Relaxed structures: In0.1875Ga0.8125As0.25Sb0.75/In0.125Al0.875As0.1875Sb0.8125 on GaSb(001)

Each layer is strained to the substrate's lattice, and an alloy is one quasirandom cell.

A superlattice of the two layers (Al20As11Ga19In9Sb37), relaxed in r2SCAN:
96
Lattice="8.6394 0 0 0 8.6394 0 0 0 36.4877" pbc="T T T"
Ga 0.009 4.284 0.577
In 0.082 0.021 0.666
Ga 4.308 4.27 0.765
Ga 4.203 0.055 0.87
Sb 6.524 4.198 2.154
Sb 2.118 4.322 2.21
As 2.178 0.023 2.322
Sb 6.436 0.124 2.266
Ga 2.08 2.116 3.735
Ga 2.168 6.557 3.692
Ga 6.581 2.198 3.847
In 6.477 6.446 3.759
As 0.031 2.236 5.193
Sb 4.307 2.163 5.246
Sb 0.109 6.408 5.312
Sb 4.22 6.493 5.366
Ga 0.041 4.185 6.749
In 0.011 0.135 6.779
Ga 4.304 0.054 6.842
Ga 4.289 4.279 6.811
Sb 2.164 4.249 8.336
Sb 6.481 4.272 8.303
Sb 6.407 0.045 8.416
Sb 2.23 0.058 8.438
Ga 2.182 6.445 9.793
Ga 6.458 6.458 9.824
Ga 2.187 2.188 9.975
Ga 6.448 2.18 9.976
As 0.026 2.229 11.257
As 4.286 2.154 11.35
Sb 0.019 6.406 11.278
Sb 4.3 6.476 11.379
Ga 0.035 4.201 12.73
Ga 4.303 4.181 12.75
In 0.111 0.105 12.827
Ga 4.215 0.134 12.843
Sb 6.488 4.185 14.206
Sb 6.399 0.133 14.319
Sb 2.176 4.283 14.296
As 2.251 0.067 14.397
Ga 2.218 6.565 15.719
In 6.425 6.445 15.802
Ga 2.137 2.115 15.857
Ga 6.546 2.196 15.912
As 0.021 2.226 17.221
Sb 0.117 6.411 17.284
Sb 4.338 2.169 17.404
Sb 4.208 6.484 17.476
Al 0.034 4.186 18.74
In 8.637 0.109 18.79
Al 4.333 0.033 18.984
Al 4.305 4.296 18.987
Sb 2.085 4.187 20.419
Sb 6.57 4.31 20.415
Sb 6.476 -0.001 20.541
Sb 2.18 0.118 20.494
Al 6.597 2.184 22.039
Al 6.61 6.447 22.041
In 2.052 6.456 22.031
Al 2.036 2.172 22.113
Sb 4.332 2.174 23.481
As 8.617 2.163 23.516
Sb 4.408 6.467 23.56
As 8.548 6.474 23.578
Al 8.613 0.007 24.871
Al 8.614 4.312 24.877
Al 4.331 0.035 25.046
Al 4.328 4.287 25.05
Sb 2.1 0.025 26.499
Sb 6.528 0.034 26.525
Sb 2.111 4.302 26.486
Sb 6.516 4.291 26.511
Al 2.153 6.473 28.01
Al 6.477 6.474 28.006
Al 2.047 2.177 28.096
Al 6.588 2.174 28.098
As 8.625 2.249 29.496
Sb 8.628 6.389 29.517
Sb 4.333 2.151 29.554
Sb 4.322 6.488 29.58
In 8.615 0.093 31.023
Al 8.603 4.202 31.019
Al 4.348 0.015 31.148
Al 4.352 4.302 31.114
Sb 2.13 4.221 32.541
Sb 2.198 0.086 32.669
Sb 6.507 4.302 32.69
Sb 6.45 0.001 32.774
Al 2.067 2.198 34.222
In 2.081 6.431 34.229
Al 6.558 2.169 34.294
Al 6.571 6.457 34.293
As 0.029 2.235 35.62
Sb 4.271 2.147 35.723
As 8.568 6.39 35.735
Sb 4.378 6.495 35.848
